Relaxed structures: Pm-3m BaSnO3(100) on P4/nmm PrOBr(001)

5 cells of BaSnO3(100) on 5 of PrOBr(001), with [01-2] along [120]; the film is strained by −0.5% and −0.5% in the plane and +0.5% along its normal. The learned potential PET-MAD placed the film on the substrate, for up to three pairs of terminations. DFT then relaxed up to 6 Å on each side of the interface, with the rest of the substrate held and the rest of the film rigid, and the same atoms of each slab alone.

The interface (25 Ba, 30 Br, 105 O, 30 Pr and 25 Sn atoms), relaxed in r2SCAN+rVV10:
215
Lattice="4.1023 8.2046 0 -8.2046 4.1023 0 0 0 56" pbc="T T F"
Br -6.153 4.104 6.892
Br -2.051 4.104 6.892
Br 2.051 4.104 6.892
Br -2.051 8.207 6.892
Br 2.051 8.207 6.892
Pr -4.098 2.05 8.495
Pr 0.004 2.05 8.495
Pr -4.098 6.153 8.495
Pr 0.004 6.153 8.495
Pr -4.098 10.255 8.495
O -2.046 2.052 9.709
O -8.198 4.104 9.71
O -4.095 4.104 9.71
O 0.007 4.104 9.71
O -6.149 6.154 9.709
O -2.046 6.154 9.709
O 2.056 6.154 9.709
O -4.095 8.206 9.71
O 0.007 8.206 9.71
O -2.046 10.256 9.709
Pr -6.154 4.105 10.928
Pr -2.051 4.105 10.928
Pr 2.051 4.105 10.928
Pr -2.051 8.207 10.928
Pr 2.051 8.207 10.928
Br -4.102 2.051 12.437
Br 0 2.051 12.437
Br -4.102 6.153 12.437
Br 0 6.153 12.437
Br -4.102 10.256 12.437
Br -6.153 4.102 14.45
Br -2.051 4.102 14.45
Br 2.051 4.102 14.45
Br -2.051 8.205 14.45
Br 2.051 8.205 14.45
Pr -4.102 2.051 15.941
Pr 0 2.051 15.941
Pr -4.102 6.153 15.941
Pr 0 6.153 15.941
Pr -4.102 10.256 15.941
O 0 0 17.127
O -2.051 2.051 17.127
O -4.102 4.102 17.127
O 0 4.102 17.127
O -6.153 6.153 17.127
O -2.051 6.153 17.127
O 2.051 6.153 17.127
O -4.102 8.205 17.127
O 0 8.205 17.127
O -2.051 10.256 17.127
Pr -6.153 4.102 18.313
Pr -2.051 4.102 18.313
Pr 2.051 4.102 18.313
Pr -2.051 8.205 18.313
Pr 2.051 8.205 18.313
Br -4.102 2.051 19.804
Br 0 2.051 19.804
Br -4.102 6.153 19.804
Br 0 6.153 19.804
Br -4.102 10.256 19.804
Br -6.153 4.102 21.817
Br -2.051 4.102 21.817
Br 2.051 4.102 21.817
Br -2.051 8.205 21.817
Br 2.051 8.205 21.817
Pr -4.099 2.055 23.321
Pr -0.003 2.054 23.321
Pr -4.099 6.151 23.32
Pr -0.002 6.15 23.32
Pr -4.103 10.256 23.325
O 0 0.003 24.509
O -2.05 2.052 24.506
O -4.101 4.101 24.506
O -0.001 4.104 24.505
O -6.153 6.153 24.504
O -2.052 6.152 24.505
O 2.049 6.154 24.509
O -4.102 8.202 24.508
O 0 8.204 24.504
O -2.048 10.256 24.508
Pr -6.148 4.107 25.69
Pr -2.05 4.102 25.718
Pr 2.045 4.097 25.691
Pr -2.046 8.199 25.689
Pr 2.046 8.21 25.692
Br -4.1 10.256 27.231
Br -4.076 2.046 27.29
Br 0.002 2.082 27.291
Br -4.104 6.131 27.292
Br -0.028 6.151 27.293
O 0.38 0.904 30.491
O -2.09 4.202 30.462
O 1.206 6.679 30.487
O -4.566 7.5 30.486
O -1.288 9.938 30.488
Ba -2.501 1.335 30.609
Ba 0.776 3.794 30.605
Ba -4.961 4.613 30.609
Ba -1.682 7.072 30.606
Ba -4.143 10.358 30.649
Sn 0.373 0.921 32.531
O -0.855 2.569 32.54
O -3.727 2.968 32.54
Sn -2.092 4.203 32.518
O -0.457 5.44 32.537
O -3.327 5.839 32.537
Sn 1.19 6.669 32.53
Sn -4.557 7.486 32.529
Sn -1.273 9.944 32.53
O -6.597 3.384 32.576
O 2.412 5.023 32.571
O -6.194 6.254 32.553
O 2.829 7.904 32.576
O -0.042 8.306 32.552
O -2.912 8.708 32.571
O 0.37 0.93 34.611
Ba -2.502 1.333 34.632
Ba 0.779 3.794 34.631
O -2.092 4.205 34.604
Ba -4.963 4.613 34.632
O 1.181 6.664 34.611
Ba -1.683 7.074 34.631
O -4.553 7.478 34.61
O -1.264 9.946 34.611
Ba -4.143 10.357 34.636
Sn 0.369 0.922 36.675
O -0.861 2.563 36.675
O -3.733 2.973 36.675
O -6.605 3.383 36.675
Sn -2.092 4.204 36.675
O 2.42 5.024 36.675
O -0.451 5.434 36.675
O -3.323 5.845 36.675
O -6.194 6.255 36.675
Sn 1.19 6.665 36.675
Sn -4.553 7.485 36.675
O 2.831 7.896 36.675
O -0.041 8.306 36.675
O -2.913 8.716 36.675
Sn -1.272 9.947 36.675
O 0.369 0.922 38.748
Ba -2.502 1.332 38.748
Ba 0.779 3.793 38.748
O -2.092 4.204 38.748
Ba -4.964 4.614 38.748
O 1.19 6.665 38.748
Ba -1.682 7.075 38.748
O -4.553 7.485 38.748
O -1.272 9.947 38.748
Ba -4.143 10.357 38.748
Sn 0.369 0.922 40.82
O -0.861 2.563 40.82
O -3.733 2.973 40.82
O -6.605 3.383 40.82
Sn -2.092 4.204 40.82
O 2.42 5.024 40.82
O -0.451 5.434 40.82
O -3.323 5.845 40.82
O -6.194 6.255 40.82
Sn 1.19 6.665 40.82
Sn -4.553 7.485 40.82
O 2.831 7.896 40.82
O -0.041 8.306 40.82
O -2.913 8.716 40.82
Sn -1.272 9.947 40.82
O 0.369 0.922 42.893
Ba -2.502 1.332 42.893
Ba 0.779 3.793 42.893
O -2.092 4.204 42.893
Ba -4.964 4.614 42.893
O 1.19 6.665 42.893
Ba -1.682 7.075 42.893
O -4.553 7.485 42.893
O -1.272 9.947 42.893
Ba -4.143 10.357 42.893
Sn 0.369 0.918 44.955
O -0.86 2.561 44.957
O -3.733 2.97 44.958
O -6.603 3.381 44.957
Sn -2.093 4.2 44.955
O 2.422 5.022 44.957
O -0.452 5.432 44.958
O -3.321 5.843 44.957
O -6.195 6.252 44.958
Sn 1.189 6.661 44.955
Sn -4.554 7.482 44.955
O 2.83 7.893 44.958
O -0.039 8.304 44.957
O -2.913 8.713 44.958
Sn -1.272 9.943 44.955
O 0.369 0.919 47.026
O -2.093 4.201 47.026
O 1.189 6.662 47.026
O -4.554 7.483 47.026
O -1.272 9.944 47.026
Ba -2.503 1.329 47.075
Ba 0.778 3.79 47.075
Ba -4.965 4.61 47.075
Ba -1.683 7.072 47.075
Ba -4.144 10.354 47.075
Sn 0.367 0.917 49.06
O -0.862 2.559 49.085
O -3.733 2.966 49.086
O -6.605 3.38 49.085
Sn -2.094 4.199 49.06
O 2.42 5.021 49.085
O -0.451 5.427 49.086
O -3.323 5.841 49.085
O -6.195 6.247 49.086
Sn 1.188 6.66 49.06
Sn -4.555 7.481 49.06
O 2.83 7.888 49.086
O -0.041 8.303 49.085
O -2.913 8.709 49.086
Sn -1.273 9.942 49.06

The strained slab of Pm-3m BaSnO3(100) alone (25 Ba, 75 O and 25 Sn atoms), relaxed in r2SCAN+rVV10:
125
Lattice="4.1023 8.2046 0 -8.2046 4.1023 0 0 0 32" pbc="T T F"
O 0.369 0.923 6.7
O -2.092 4.205 6.7
O 1.19 6.666 6.7
O -4.553 7.487 6.7
O -1.272 9.948 6.7
Ba -2.502 1.334 6.823
Ba 0.78 3.796 6.823
Ba -4.963 4.616 6.823
Ba -1.682 7.078 6.823
Ba -4.143 10.359 6.823
Sn 0.369 0.924 8.741
Sn -2.092 4.206 8.741
Sn 1.19 6.667 8.741
Sn -4.553 7.487 8.741
Sn -1.272 9.949 8.741
O -0.862 2.565 8.77
O -3.733 2.975 8.77
O -6.605 3.385 8.77
O 2.42 5.026 8.77
O -0.451 5.436 8.77
O -3.323 5.846 8.77
O -6.194 6.257 8.77
O 2.831 7.898 8.77
O -0.041 8.308 8.77
O -2.912 8.718 8.77
O 0.369 0.924 10.825
Ba -2.502 1.335 10.845
Ba 0.779 3.796 10.845
O -2.092 4.206 10.825
Ba -4.964 4.617 10.845
O 1.19 6.668 10.825
Ba -1.682 7.078 10.845
O -4.554 7.488 10.825
O -1.272 9.949 10.825
Ba -4.143 10.36 10.845
Sn 0.369 0.925 12.89
O -0.861 2.566 12.89
O -3.733 2.976 12.89
O -6.605 3.387 12.89
Sn -2.092 4.207 12.89
O 2.42 5.027 12.89
O -0.451 5.438 12.89
O -3.323 5.848 12.89
O -6.194 6.258 12.89
Sn 1.19 6.668 12.89
Sn -4.553 7.489 12.89
O 2.831 7.899 12.89
O -0.041 8.309 12.89
O -2.913 8.72 12.89
Sn -1.272 9.95 12.89
O 0.369 0.925 14.963
Ba -2.502 1.335 14.963
Ba 0.779 3.797 14.963
O -2.092 4.207 14.963
Ba -4.964 4.617 14.963
O 1.19 6.668 14.963
Ba -1.682 7.079 14.963
O -4.553 7.489 14.963
O -1.272 9.95 14.963
Ba -4.143 10.36 14.963
Sn 0.369 0.925 17.035
O -0.861 2.566 17.035
O -3.733 2.976 17.035
O -6.605 3.387 17.035
Sn -2.092 4.207 17.035
O 2.42 5.027 17.035
O -0.451 5.438 17.035
O -3.323 5.848 17.035
O -6.194 6.258 17.035
Sn 1.19 6.668 17.035
Sn -4.553 7.489 17.035
O 2.831 7.899 17.035
O -0.041 8.309 17.035
O -2.913 8.72 17.035
Sn -1.272 9.95 17.035
O 0.369 0.925 19.108
Ba -2.502 1.335 19.108
Ba 0.779 3.797 19.108
O -2.092 4.207 19.108
Ba -4.964 4.617 19.108
O 1.19 6.668 19.108
Ba -1.682 7.079 19.108
O -4.553 7.489 19.108
O -1.272 9.95 19.108
Ba -4.143 10.36 19.108
Sn 0.369 0.921 21.17
O -0.86 2.564 21.172
O -3.733 2.974 21.173
O -6.603 3.385 21.172
Sn -2.093 4.203 21.17
O 2.422 5.026 21.172
O -0.451 5.435 21.173
O -3.321 5.846 21.172
O -6.195 6.255 21.173
Sn 1.189 6.665 21.17
Sn -4.554 7.485 21.17
O 2.83 7.896 21.173
O -0.039 8.307 21.172
O -2.913 8.717 21.173
Sn -1.272 9.946 21.17
O 0.369 0.922 23.241
O -2.093 4.204 23.241
O 1.189 6.665 23.241
O -4.554 7.486 23.241
O -1.272 9.947 23.241
Ba -2.503 1.332 23.29
Ba 0.778 3.793 23.29
Ba -4.965 4.614 23.29
Ba -1.683 7.075 23.29
Ba -4.144 10.357 23.29
Sn 0.367 0.921 25.276
O -0.862 2.563 25.3
O -3.733 2.969 25.301
O -6.605 3.383 25.3
Sn -2.094 4.202 25.276
O 2.42 5.024 25.3
O -0.451 5.43 25.301
O -3.323 5.845 25.3
O -6.195 6.251 25.301
Sn 1.188 6.664 25.276
Sn -4.555 7.484 25.276
O 2.83 7.892 25.301
O -0.041 8.306 25.3
O -2.913 8.712 25.301
Sn -1.273 9.946 25.276

The interface (25 Ba, 30 Br, 105 O, 30 Pr and 25 Sn atoms), relaxed in r2SCAN+rVV10:
215
Lattice="4.1023 8.2046 0 -8.2046 4.1023 0 0 0 56" pbc="T T F"
Br -6.153 4.104 7.034
Br -2.051 4.104 7.034
Br 2.051 4.104 7.034
Br -2.051 8.207 7.034
Br 2.051 8.207 7.034
Pr -4.098 2.05 8.637
Pr 0.004 2.05 8.637
Pr -4.098 6.153 8.637
Pr 0.004 6.153 8.637
Pr -4.098 10.255 8.637
O -2.046 2.052 9.851
O -8.198 4.104 9.852
O -4.095 4.104 9.852
O 0.007 4.104 9.852
O -6.149 6.154 9.851
O -2.046 6.154 9.851
O 2.056 6.154 9.851
O -4.095 8.206 9.852
O 0.007 8.206 9.852
O -2.046 10.256 9.851
Pr -6.154 4.105 11.07
Pr -2.051 4.105 11.07
Pr 2.051 4.105 11.07
Pr -2.051 8.207 11.07
Pr 2.051 8.207 11.07
Br -4.102 2.051 12.579
Br 0 2.051 12.579
Br -4.102 6.153 12.579
Br 0 6.153 12.579
Br -4.102 10.256 12.579
Br -6.153 4.102 14.591
Br -2.051 4.102 14.591
Br 2.051 4.102 14.591
Br -2.051 8.205 14.591
Br 2.051 8.205 14.591
Pr -4.102 2.051 16.083
Pr 0 2.051 16.083
Pr -4.102 6.153 16.083
Pr 0 6.153 16.083
Pr -4.102 10.256 16.083
O 0 0 17.269
O -2.051 2.051 17.269
O -4.102 4.102 17.269
O 0 4.102 17.269
O -6.153 6.153 17.269
O -2.051 6.153 17.269
O 2.051 6.153 17.269
O -4.102 8.205 17.269
O 0 8.205 17.269
O -2.051 10.256 17.269
Pr -6.153 4.102 18.454
Pr -2.051 4.102 18.454
Pr 2.051 4.102 18.454
Pr -2.051 8.205 18.454
Pr 2.051 8.205 18.454
Br -4.102 2.051 19.946
Br 0 2.051 19.946
Br -4.102 6.153 19.946
Br 0 6.153 19.946
Br -4.102 10.256 19.946
Br -6.153 4.102 21.959
Br -2.051 4.102 21.959
Br 2.051 4.102 21.959
Br -2.051 8.205 21.959
Br 2.051 8.205 21.959
Pr -0.005 2.051 23.434
Pr 0.003 6.154 23.448
Pr -4.104 6.148 23.451
Pr -4.106 10.251 23.452
Pr -0.006 10.257 23.453
O -2.057 2.048 24.624
O -4.107 4.097 24.642
O -0.003 4.101 24.619
O -6.158 6.153 24.619
O -2.053 6.153 24.64
O 2.05 6.152 24.637
O 4.102 8.202 24.621
O -4.103 8.204 24.652
O -0.006 8.204 24.656
O -2.054 10.251 24.669
Pr -6.168 4.122 25.821
Pr -2.042 4.09 25.823
Pr 2.031 4.092 25.823
Pr -2.055 8.189 25.809
Pr 2.064 8.211 25.823
Br 0.002 2.041 27.366
Br -4.017 2.065 27.416
Br -4.144 6.134 27.375
Br -0.004 6.088 27.387
Br -4.162 10.328 27.404
O -1.552 3.449 30.312
O -7.271 4.245 30.342
O 2.141 8.755 30.29
Sn -3.19 2.2 30.386
O 1.349 3.044 30.365
O -4.416 3.854 30.414
Sn 0.094 4.671 30.418
Sn -5.643 5.493 30.438
O 1.743 5.893 30.417
Sn 3.387 7.123 30.408
O -1.15 6.304 30.471
O -4.007 6.726 30.531
Sn -2.368 7.944 30.497
O -0.734 9.168 30.453
O -3.592 9.576 30.502
Ba -0.319 1.794 32.388
O -3.149 2.194 32.426
O 0.087 4.635 32.446
Ba -2.776 5.062 32.418
O 3.375 7.174 32.44
Ba 0.516 7.538 32.408
Ba -5.246 8.364 32.425
Ba -1.95 10.824 32.414
O -5.692 5.478 32.459
O -2.344 7.947 32.499
Sn -3.183 2.202 34.514
O 1.323 3.024 34.522
O -1.545 3.43 34.515
O -4.415 3.843 34.502
O -7.29 4.256 34.525
Sn 0.095 4.663 34.519
Sn -5.651 5.486 34.522
O 1.736 5.898 34.502
O -1.13 6.303 34.524
O -4.008 6.712 34.518
Sn 3.379 7.131 34.517
Sn -2.364 7.946 34.532
O 2.148 8.769 34.517
O -0.72 9.182 34.52
O -3.6 9.591 34.515
Ba -0.314 1.794 36.581
O -3.186 2.204 36.581
O 0.096 4.665 36.581
Ba -2.776 5.075 36.581
O -5.647 5.486 36.581
O 3.378 7.127 36.581
Ba 0.506 7.537 36.581
O -2.365 7.947 36.581
Ba -5.237 8.357 36.581
Ba -1.955 10.819 36.581
Sn -3.186 2.204 38.653
O 1.327 3.024 38.653
O -1.545 3.434 38.653
O -4.417 3.845 38.653
O -7.288 4.255 38.653
Sn 0.096 4.665 38.653
Sn -5.647 5.486 38.653
O 1.737 5.896 38.653
O -1.135 6.306 38.653
O -4.006 6.716 38.653
Sn 3.378 7.127 38.653
Sn -2.365 7.947 38.653
O 2.147 8.767 38.653
O -0.725 9.178 38.653
O -3.596 9.588 38.653
Ba -0.314 1.794 40.726
O -3.186 2.204 40.726
O 0.096 4.665 40.726
Ba -2.776 5.075 40.726
O -5.647 5.486 40.726
O 3.378 7.127 40.726
Ba 0.506 7.537 40.726
O -2.365 7.947 40.726
Ba -5.237 8.357 40.726
Ba -1.955 10.819 40.726
Sn -3.186 2.204 42.798
O 1.327 3.024 42.798
O -1.545 3.434 42.798
O -4.417 3.845 42.798
O -7.288 4.255 42.798
Sn 0.096 4.665 42.798
Sn -5.647 5.486 42.798
O 1.737 5.896 42.798
O -1.135 6.306 42.798
O -4.006 6.716 42.798
Sn 3.378 7.127 42.798
Sn -2.365 7.947 42.798
O 2.147 8.767 42.798
O -0.725 9.178 42.798
O -3.596 9.588 42.798
Ba -0.315 1.791 44.839
Ba -2.776 5.073 44.839
Ba 0.505 7.535 44.839
Ba -5.238 8.355 44.839
Ba -1.956 10.816 44.839
O -3.186 2.203 44.867
O 0.095 4.664 44.867
O -5.648 5.484 44.867
O 3.377 7.125 44.867
O -2.366 7.946 44.867
Sn -3.185 2.201 46.944
O 1.327 3.021 46.922
O -1.545 3.432 46.922
O -4.417 3.842 46.922
O -7.288 4.253 46.922
Sn 0.097 4.663 46.944
Sn -5.646 5.483 46.944
O 1.737 5.894 46.922
O -1.135 6.303 46.922
O -4.006 6.714 46.922
Sn 3.379 7.124 46.944
Sn -2.365 7.944 46.944
O 2.147 8.764 46.922
O -0.725 9.175 46.922
O -3.596 9.585 46.922
Ba -0.312 1.792 48.873
Ba -2.774 5.073 48.873
Ba 0.508 7.535 48.873
Ba -5.235 8.355 48.873
Ba -1.953 10.817 48.873
O -3.186 2.198 48.99
O 0.095 4.66 48.99
O -5.648 5.48 48.99
O 3.377 7.121 48.99
O -2.366 7.941 48.99

The strained slab of Pm-3m BaSnO3(100) alone (25 Ba, 75 O and 25 Sn atoms), relaxed in r2SCAN+rVV10:
125
Lattice="4.1023 8.2046 0 -8.2046 4.1023 0 0 0 32" pbc="T T F"
Sn -3.196 2.199 6.735
O 1.316 3.019 6.714
O -1.555 3.429 6.713
O -4.427 3.84 6.714
O -7.298 4.25 6.713
Sn 0.085 4.66 6.735
Sn -5.658 5.481 6.735
O 1.727 5.891 6.713
O -1.145 6.301 6.714
O -4.017 6.711 6.713
Sn 3.367 7.121 6.735
Sn -2.376 7.942 6.735
O 2.137 8.762 6.714
O -0.735 9.172 6.713
O -3.607 9.583 6.714
Ba -0.325 1.789 8.716
Ba -2.786 5.071 8.716
Ba 0.496 7.532 8.716
Ba -5.247 8.353 8.716
Ba -1.965 10.814 8.716
O -3.196 2.199 8.759
O 0.085 4.66 8.759
O -5.658 5.481 8.759
O 3.367 7.122 8.759
O -2.376 7.942 8.759
Sn -3.196 2.2 10.829
O 1.316 3.02 10.82
O -1.556 3.43 10.82
O -4.427 3.841 10.82
O -7.299 4.251 10.82
Sn 0.085 4.661 10.829
Sn -5.658 5.481 10.829
O 1.726 5.892 10.82
O -1.145 6.302 10.82
O -4.017 6.712 10.82
Sn 3.367 7.122 10.829
Sn -2.376 7.943 10.829
O 2.136 8.763 10.82
O -0.735 9.174 10.82
O -3.607 9.584 10.82
Ba -0.325 1.79 12.889
O -3.197 2.201 12.889
O 0.085 4.662 12.889
Ba -2.786 5.072 12.889
O -5.658 5.482 12.889
O 3.367 7.123 12.889
Ba 0.495 7.534 12.889
O -2.376 7.944 12.889
Ba -5.248 8.354 12.889
Ba -1.966 10.815 12.889
Sn -3.197 2.201 14.961
O 1.316 3.021 14.961
O -1.556 3.431 14.961
O -4.427 3.841 14.961
O -7.299 4.252 14.961
Sn 0.085 4.662 14.961
Sn -5.658 5.482 14.961
O 1.726 5.893 14.961
O -1.145 6.303 14.961
O -4.017 6.713 14.961
Sn 3.367 7.123 14.961
Sn -2.376 7.944 14.961
O 2.136 8.764 14.961
O -0.735 9.175 14.961
O -3.607 9.585 14.961
Ba -0.325 1.79 17.034
O -3.197 2.201 17.034
O 0.085 4.662 17.034
Ba -2.786 5.072 17.034
O -5.658 5.482 17.034
O 3.367 7.123 17.034
Ba 0.495 7.534 17.034
O -2.376 7.944 17.034
Ba -5.248 8.354 17.034
Ba -1.966 10.815 17.034
Sn -3.197 2.201 19.106
O 1.316 3.021 19.106
O -1.556 3.431 19.106
O -4.427 3.841 19.106
O -7.299 4.252 19.106
Sn 0.085 4.662 19.106
Sn -5.658 5.482 19.106
O 1.726 5.893 19.106
O -1.145 6.303 19.106
O -4.017 6.713 19.106
Sn 3.367 7.123 19.106
Sn -2.376 7.944 19.106
O 2.136 8.764 19.106
O -0.735 9.175 19.106
O -3.607 9.585 19.106
Ba -0.326 1.788 21.147
Ba -2.787 5.07 21.147
Ba 0.495 7.531 21.147
Ba -5.249 8.352 21.147
Ba -1.967 10.813 21.147
O -3.197 2.199 21.174
O 0.085 4.661 21.174
O -5.659 5.481 21.174
O 3.366 7.122 21.174
O -2.377 7.943 21.174
O 1.316 3.018 23.229
O -1.556 3.429 23.23
O -4.428 3.839 23.229
O -7.299 4.25 23.23
O 1.726 5.891 23.23
O -1.146 6.3 23.229
O -4.017 6.711 23.23
O 2.136 8.761 23.229
O -0.735 9.172 23.23
O -3.607 9.582 23.229
Sn -3.196 2.198 23.252
Sn 0.086 4.66 23.252
Sn -5.657 5.48 23.252
Sn 3.368 7.121 23.252
Sn -2.375 7.941 23.252
Ba -0.323 1.788 25.181
Ba -2.784 5.07 25.181
Ba 0.497 7.532 25.181
Ba -5.246 8.352 25.181
Ba -1.964 10.813 25.181
O -3.197 2.195 25.297
O 0.084 4.657 25.297
O -5.659 5.477 25.297
O 3.366 7.118 25.297
O -2.377 7.938 25.297
